Relaxed structures: Pm-3m MgAu(110) on R-3c InF3(01-12)

6 cells of MgAu(110) on 3 of InF3(01-12), with [1-11] along [01-1-1]; the film is strained by +2.0% and −4.3% in the plane and +1.4% along its normal. The learned potential PET-MAD placed the film on the substrate, for up to three pairs of terminations. DFT then relaxed up to 6 Å on each side of the interface, with the rest of the substrate held and the rest of the film rigid, and the same atoms of each slab alone.

The interface (30 Au, 90 F, 30 In and 30 Mg atoms), relaxed in r2SCAN+rVV10:
180
Lattice="0 5.7461 0 -15.2481 0 0 0 0 43.2" pbc="T T F"
F -13.598 5.462 6.869
F -8.516 5.462 6.869
F -3.433 5.462 6.869
F -11.699 3.515 8.041
F -6.616 3.515 8.041
F -1.533 3.515 8.041
F -10.982 0.676 8.13
F -5.899 0.676 8.13
F -0.817 0.676 8.13
In -12.705 5.303 8.593
In -7.622 5.303 8.593
In -2.54 5.303 8.593
In -10.197 2.406 8.841
In -5.114 2.406 8.841
In -0.031 2.406 8.841
F -13.542 1.412 9.248
F -8.46 1.412 9.248
F -3.377 1.412 9.248
F -14.325 4.131 9.32
F -9.242 4.131 9.32
F -4.16 4.131 9.32
F -11.999 5.039 10.56
F -6.916 5.039 10.56
F -1.833 5.039 10.56
F -11.055 2.148 10.685
F -5.972 2.148 10.685
F -0.889 2.148 10.685
F -14.376 0.093 11.919
F -9.293 0.093 11.919
F -4.21 0.093 11.919
F -13.595 2.966 11.923
F -8.513 2.966 11.923
F -3.43 2.966 11.923
In -10.165 1.875 12.524
In -5.083 1.875 12.524
In 0 1.875 12.524
In -12.707 4.748 12.524
In -7.624 4.748 12.524
In -2.541 4.748 12.524
F -11.839 0.795 13.124
F -6.756 0.795 13.124
F -1.673 0.795 13.124
F -11.033 3.668 13.124
F -5.951 3.668 13.124
F -0.868 3.668 13.124
F -14.443 1.563 14.416
F -9.36 1.563 14.416
F -4.277 1.563 14.416
F -13.512 4.436 14.416
F -8.43 4.436 14.416
F -3.347 4.436 14.416
F -11.839 2.33 15.709
F -6.756 2.33 15.709
F -1.673 2.33 15.709
F -11.033 5.204 15.709
F -5.951 5.204 15.709
F -0.868 5.204 15.709
In -10.165 1.25 16.308
In -5.083 1.25 16.308
In 0 1.25 16.308
In -12.707 4.123 16.308
In -7.624 4.123 16.308
In -2.541 4.123 16.308
F -13.575 0.17 16.908
F -8.492 0.17 16.908
F -3.409 0.17 16.908
F -14.38 3.043 16.908
F -9.297 3.043 16.908
F -4.215 3.043 16.908
F -10.971 0.938 18.201
F -5.888 0.938 18.201
F -0.805 0.938 18.201
F -11.901 3.811 18.201
F -6.819 3.811 18.201
F -1.736 3.811 18.201
F -13.575 1.705 19.493
F -8.492 1.705 19.493
F -3.409 1.705 19.493
F -14.38 4.579 19.493
F -9.297 4.579 19.493
F -4.215 4.579 19.493
In -12.764 3.519 20.039
In -7.583 3.5 20.035
In -10.122 0.593 20.084
In -5.065 0.608 20.135
In -0.029 0.638 20.068
In -2.537 3.494 20.147
F -0.772 2.493 20.575
F -11.806 5.269 20.634
F -6.835 5.337 20.601
F -11.126 2.345 20.704
F -5.957 2.405 20.681
F -1.687 5.328 20.676
F -14.11 0.484 21.766
F -8.444 3.15 21.872
F -13.197 3.131 22.04
F -4.443 0.332 22.085
F -2.924 3.17 22.173
F -10.035 0.68 22.287
In -11.765 1.881 22.89
F -10.623 3.595 23.031
F -5.8 3.789 22.955
F -6.818 0.797 23.127
F -0.332 4.194 23.066
F -0.988 1.355 23.242
F -12.408 5.71 23.524
In -7.409 2.665 23.562
In -14.632 0.114 23.742
In -1.892 3.147 24.077
F -2.914 5.165 24.089
In -5.142 5.509 24.076
F -13.718 1.936 24.33
F -8.062 4.449 24.535
In -10.316 5.057 24.522
F -8.879 1.798 24.773
F -3.854 1.778 24.841
F -11.356 2.298 25.097
F -13.873 4.428 25.315
F -6.326 2.877 25.405
F -0.71 0.089 25.493
Mg -2.62 0.398 25.74
Mg -13.003 2.791 25.948
Mg -9.941 1.727 26.439
Mg -4.724 2.596 26.469
Mg -7.442 4.293 26.455
Au -2.046 3.275 26.836
Mg -15.024 4.836 26.922
Au -5.024 5.433 26.935
Au -10.062 4.459 27.172
Au -12.433 0.273 27.307
Au -7.367 1.318 27.375
Au -14.946 1.899 27.416
Au -3.308 1.457 28.575
Au -11.279 2.302 28.94
Au -6.1 3.686 29.066
Mg -3.503 4.466 29.08
Mg -8.684 2.876 29.242
Au -13.714 3.926 29.241
Au -0.995 5.687 29.306
Mg -5.832 0.889 29.416
Au -8.578 5.699 29.43
Mg -13.68 1.012 29.513
Mg -1.066 2.862 29.454
Mg -11.172 5 29.484
Au -12.424 0.003 31.659
Au -4.8 0.003 31.659
Mg -9.883 0.961 31.659
Mg -2.259 0.961 31.659
Au -14.966 1.919 31.659
Au -7.341 1.919 31.659
Mg -12.424 2.876 31.659
Mg -4.8 2.876 31.659
Au -9.883 3.834 31.659
Au -2.259 3.834 31.659
Mg -14.966 4.792 31.659
Mg -7.341 4.792 31.659
Au -8.615 0.002 33.984
Au -0.991 0.002 33.984
Mg -13.698 0.959 33.979
Mg -6.074 0.959 33.979
Au -11.156 1.918 33.984
Au -3.532 1.918 33.984
Mg -8.615 2.874 33.979
Mg -0.991 2.874 33.979
Au -13.698 3.833 33.984
Au -6.074 3.833 33.984
Mg -11.156 4.79 33.979
Mg -3.533 4.79 33.979
Au -14.97 1.911 36.209
Au -7.346 1.911 36.209
Au -9.887 3.826 36.209
Au -2.263 3.826 36.209
Au -12.428 5.742 36.209
Au -4.804 5.742 36.209
Mg -9.888 0.955 36.374
Mg -2.264 0.955 36.374
Mg -12.429 2.87 36.374
Mg -4.805 2.87 36.374
Mg -14.97 4.786 36.374
Mg -7.346 4.786 36.374

The strained slab of Pm-3m MgAu(110) alone (30 Au and 30 Mg atoms), relaxed in r2SCAN+rVV10:
60
Lattice="0 5.7461 0 -15.2481 0 0 0 0 23.04" pbc="T T F"
Mg -2.342 1.024 6.773
Mg -9.935 1.097 6.773
Mg -12.508 2.945 6.771
Mg -4.852 3.007 6.771
Mg -15.016 4.926 6.774
Mg -7.424 4.856 6.77
Au -12.455 0.078 6.985
Au -4.903 0.129 6.985
Au -15.069 2.048 6.984
Au -7.376 1.995 6.988
Au -2.293 3.907 6.985
Au -9.982 3.96 6.987
Au -8.674 0.109 9.155
Au -1.051 0.108 9.176
Mg -13.758 1.069 9.207
Mg -6.131 1.065 9.243
Au -11.217 2.03 9.174
Au -3.59 2.023 9.158
Mg -8.675 2.983 9.209
Mg -1.05 2.982 9.243
Au -13.757 3.941 9.161
Au -6.134 3.936 9.174
Mg -11.216 4.903 9.244
Mg -3.593 4.896 9.207
Au -12.478 0.121 11.529
Au -4.854 0.121 11.529
Mg -9.936 1.079 11.529
Mg -2.312 1.079 11.529
Au -15.019 2.037 11.529
Au -7.395 2.037 11.529
Mg -12.478 2.995 11.529
Mg -4.854 2.995 11.529
Au -9.936 3.952 11.529
Au -2.312 3.952 11.529
Mg -15.019 4.91 11.529
Mg -7.395 4.91 11.529
Mg -13.752 1.077 13.849
Mg -6.127 1.077 13.849
Mg -8.669 2.993 13.849
Mg -1.045 2.993 13.849
Mg -11.21 4.908 13.849
Mg -3.586 4.908 13.849
Au -8.669 0.12 13.854
Au -1.045 0.12 13.854
Au -11.21 2.036 13.854
Au -3.586 2.036 13.854
Au -13.751 3.951 13.854
Au -6.127 3.951 13.854
Au -12.482 0.114 16.079
Au -4.858 0.114 16.079
Au -15.023 2.029 16.079
Au -7.399 2.029 16.079
Au -9.941 3.945 16.079
Au -2.317 3.945 16.079
Mg -9.941 1.073 16.244
Mg -2.317 1.073 16.244
Mg -12.482 2.989 16.244
Mg -4.859 2.989 16.244
Mg -15.024 4.904 16.244
Mg -7.4 4.904 16.244
